Relaxed structures from a DFT study of a free-standing (101) film of 5 cation layers cut from tetragonal (P42/nmc) Hf0.5Zr0.5O2; indexed on a 3.6 × 3.6 × 5.2 Å cell, Hf and Zr in alternate planes, with 1 NH3 taken up on each face per 45 Å² cell

They can include metastable forms, forms that only their symmetry keeps from distorting, and reference structures, such as a clean host or a free molecule. Many lattices were held, and may come from another functional. Learned potentials proposed many of the starting structures, and made any amorphous part.

A film (6 H, 10 Hf, 2 N, 40 O and 10 Zr atoms), relaxed in r2SCAN+rVV10:
68
Lattice="7.1594 0 0 3.5797 6.2971 0 0 0 31.2" pbc="T T F"
H 4.82 0.879 7.002
H 5.737 2.265 6.975
H 6.434 0.806 7.44
N 5.581 1.382 7.445
O 0.407 0.043 8.746
O 3.534 0.188 8.987
O 8.931 3.809 9.026
O 5.393 3.703 9.138
Zr 1.741 1.232 9.828
Zr 5.22 1.518 9.762
Hf 3.569 4.618 9.787
Hf 7.182 4.576 9.751
O 7.13 2.203 10.363
O 3.511 2.383 10.359
O 9.119 5.913 10.595
O 5.362 5.743 10.763
O 7.296 4.388 11.767
O 3.544 4.411 11.877
O 1.785 1.646 12.085
O 5.306 1.694 12.098
Hf 3.528 2.541 12.703
Hf 7.133 2.518 12.658
Zr 8.954 5.664 12.671
Zr 5.336 5.683 12.794
O 3.577 0.202 13.323
O 7.14 0.289 13.297
O 5.427 3.784 13.56
O 8.934 3.77 13.588
O 3.577 2.344 14.756
O 7.146 2.352 14.757
O 8.976 5.916 15.058
O 5.344 5.954 15.073
Hf 3.604 0.464 15.632
Zr 5.412 3.596 15.637
Hf 7.143 0.516 15.665
Zr 8.945 3.636 15.652
O 7.163 4.524 16.192
O 3.613 4.463 16.251
O 5.356 1.733 16.524
O 1.731 1.766 16.553
O 3.559 0.323 17.683
O 7.055 0.299 17.741
O 5.449 3.824 17.977
O 8.946 3.967 18.015
Hf 3.674 4.696 18.464
Zr 1.851 1.553 18.607
Zr 5.398 1.592 18.64
Hf 7.17 4.774 18.666
O 3.595 2.521 19.169
O 7.226 2.393 19.257
O 5.383 5.96 19.403
O 8.647 6.094 19.6
O 3.497 4.709 20.483
O 6.943 4.462 20.719
O 1.924 1.717 20.924
O 5.351 1.988 21.011
Hf 3.58 2.964 21.428
Hf 7.33 2.559 21.498
Zr 5.367 5.793 21.551
Zr 8.881 5.844 21.6
O 7.123 0.48 22.137
O 8.964 3.875 22.296
O 3.566 0.22 22.387
O 4.78 4.165 22.602
N 6.81 2.827 23.729
H 5.942 3.393 23.672
H 6.638 1.961 24.225
H 7.537 3.353 24.202

A film (6 H, 10 Hf, 2 N, 40 O and 10 Zr atoms), relaxed in r2SCAN+rVV10:
68
Lattice="7.1594 0 0 3.5797 6.2971 0 0 0 31.2" pbc="T T F"
H 2.213 0.777 6.977
H 1.302 2.143 6.984
N 1.59 1.346 7.538
H 7.342 0.375 7.977
O 10.26 6.262 8.608
O 3.66 0.179 9.064
O 5.41 3.706 9.08
O 8.913 3.702 9.176
Zr 1.939 1.501 9.617
Hf 7.147 4.565 9.734
Hf 3.59 4.546 9.837
Zr 5.371 1.338 9.865
O 3.622 2.404 10.349
O 7.209 2.121 10.36
O 5.15 5.895 10.547
O 9.102 5.789 10.727
O 7.087 4.4 11.738
O 3.629 4.38 11.901
O 5.354 1.674 12.057
O 1.856 1.644 12.161
Zr 5.364 5.693 12.641
Hf 3.601 2.512 12.734
Hf 7.197 2.501 12.653
Zr 8.985 5.652 12.752
O 3.615 0.193 13.313
O 7.163 0.284 13.272
O 5.421 3.779 13.568
O 8.89 3.772 13.562
O 7.165 2.339 14.749
O 3.56 2.342 14.766
O 5.366 5.955 15.04
O 9.002 5.912 15.065
Hf 3.61 0.448 15.63
Zr 5.429 3.606 15.608
Hf 7.185 0.506 15.659
Zr 8.959 3.626 15.662
O 3.632 4.463 16.243
O 7.179 4.523 16.177
O 5.364 1.738 16.515
O 1.739 1.758 16.553
O 3.565 0.314 17.678
O 7.076 0.298 17.736
O 5.467 3.826 17.981
O 8.961 3.968 17.993
Hf 3.69 4.693 18.46
Zr 1.866 1.545 18.611
Zr 5.417 1.598 18.618
Hf 7.187 4.769 18.669
O 3.61 2.518 19.161
O 7.243 2.399 19.25
O 5.398 5.957 19.407
O 8.667 6.096 19.589
O 3.508 4.704 20.478
O 6.966 4.465 20.72
O 1.936 1.719 20.918
O 5.369 1.99 21.01
Hf 3.597 2.961 21.426
Hf 7.344 2.56 21.498
Zr 5.382 5.794 21.552
Zr 8.896 5.844 21.59
O 7.139 0.478 22.133
O 8.981 3.876 22.295
O 3.582 0.227 22.379
O 4.799 4.164 22.598
N 6.828 2.824 23.729
H 5.96 3.39 23.674
H 6.656 1.956 24.223
H 7.556 3.348 24.2

A film (6 H, 10 Hf, 2 N, 40 O and 10 Zr atoms), relaxed in r2SCAN+rVV10:
68
Lattice="7.1594 0 0 3.5797 6.2971 0 0 0 31.1" pbc="T T F"
H 2.364 0.855 7.002
O 1.705 1.359 7.486
H 7.264 0.335 7.662
H 9.441 5.802 7.672
N 10.143 6.218 8.282
O 3.681 0.143 8.937
O 5.385 3.651 8.961
O 8.895 3.711 9.049
Zr 1.915 1.498 9.462
Hf 7.112 4.529 9.593
Zr 5.347 1.34 9.723
Hf 3.571 4.518 9.718
O 7.202 2.088 10.199
O 3.582 2.383 10.226
O 5.111 5.888 10.375
O 9.145 5.795 10.613
O 7.07 4.388 11.59
O 3.641 4.362 11.79
O 5.341 1.679 11.933
O 1.834 1.622 12.033
Hf 7.176 2.491 12.538
Zr 5.343 5.686 12.499
Hf 3.577 2.491 12.606
Zr 8.973 5.647 12.619
O 7.148 0.278 13.145
O 3.6 0.181 13.176
O 5.439 3.778 13.446
O 8.873 3.761 13.426
O 3.551 2.334 14.635
O 7.162 2.327 14.627
O 5.354 5.949 14.91
O 8.989 5.901 14.937
Hf 3.597 0.438 15.503
Hf 7.172 0.493 15.534
Zr 5.418 3.6 15.48
Zr 8.946 3.617 15.531
O 3.619 4.455 16.114
O 7.168 4.515 16.051
O 1.734 1.749 16.427
O 5.354 1.729 16.386
O 3.556 0.305 17.551
O 7.065 0.288 17.609
O 5.454 3.817 17.855
O 8.949 3.958 17.866
Hf 3.677 4.683 18.334
Zr 1.853 1.538 18.484
Zr 5.402 1.588 18.489
Hf 7.175 4.759 18.543
O 3.598 2.508 19.035
O 7.23 2.389 19.122
O 5.387 5.949 19.28
O 8.656 6.086 19.463
O 3.499 4.696 20.351
O 6.954 4.456 20.593
O 1.924 1.711 20.792
O 5.356 1.981 20.886
Hf 3.585 2.953 21.301
Hf 7.331 2.551 21.371
Zr 5.371 5.786 21.424
Zr 8.885 5.837 21.465
O 7.128 0.47 22.007
O 8.97 3.869 22.17
O 3.57 0.219 22.252
O 4.787 4.157 22.472
H 5.947 3.382 23.546
N 6.815 2.816 23.602
H 6.644 1.95 24.098
H 7.543 3.341 24.073

A film (6 H, 10 Hf, 2 N, 40 O and 10 Zr atoms), relaxed in r2SCAN+rVV10:
68
Lattice="7.1594 0 0 3.5797 6.2971 0 0 0 31.4" pbc="T T F"
H 1.272 1.872 7.025
H 2.174 0.484 7.133
N 1.463 1.049 7.582
H 0.597 0.488 7.693
O 10.101 6.033 8.703
O 5.345 4.107 8.971
O 3.543 0.091 9.19
O 9.055 3.519 9.155
Hf 7.194 4.306 9.732
Zr 1.97 1.486 9.818
O 7.083 2.152 9.803
Zr 5.408 0.946 9.856
Hf 3.61 4.522 9.873
O 3.811 2.34 10.45
O 4.837 6.058 10.829
O 8.885 5.476 10.874
O 6.693 4.074 11.668
O 1.779 2.097 11.995
O 5.615 1.491 12.088
O 3.55 4.331 12.151
Hf 3.759 2.33 12.627
Zr 5.42 5.453 12.694
O 3.579 0.195 12.84
Zr 9.148 5.714 12.877
Hf 7.222 2.508 12.952
O 0.24 0.335 13.489
O 5.362 3.538 13.742
O 8.442 4.039 13.841
O 3.148 2.112 14.643
O 5.377 0.132 15.007
O 7.136 2.337 15.123
O 5.629 5.83 15.095
Hf 0.203 0.338 15.66
Zr 9.042 3.431 15.715
Zr 5.57 3.751 15.784
O 3.591 4.518 15.79
Hf 3.656 0.559 15.914
O 7.415 4.633 16.434
O 1.77 1.557 16.755
O 4.894 2.089 16.829
O 6.733 0.125 17.642
O 9.242 3.828 18.048
O 5.39 4.454 17.953
O 3.572 0.376 18.094
Hf 7.384 4.67 18.561
Zr 5.484 1.454 18.706
Zr 2.015 1.767 18.821
O 7.201 2.551 18.866
Hf 3.683 4.846 18.906
O 3.852 2.641 19.455
O 8.941 5.851 19.712
O 1.28 0.104 19.815
O 6.726 4.567 20.518
O 5.66 1.793 21.02
O 1.842 2.404 21.014
O 3.553 4.642 21.049
Hf 3.871 2.652 21.614
Hf 7.216 3.071 21.717
Zr 5.349 5.819 21.728
Zr 9.144 5.996 21.765
O 3.578 0.593 22.082
O 7.319 0.494 22.592
O 5.429 3.877 22.618
O 8.335 4.434 22.757
N 3.137 2.856 23.816
H 2.353 3.529 23.757
H 2.81 1.997 24.244
H 3.887 3.249 24.375
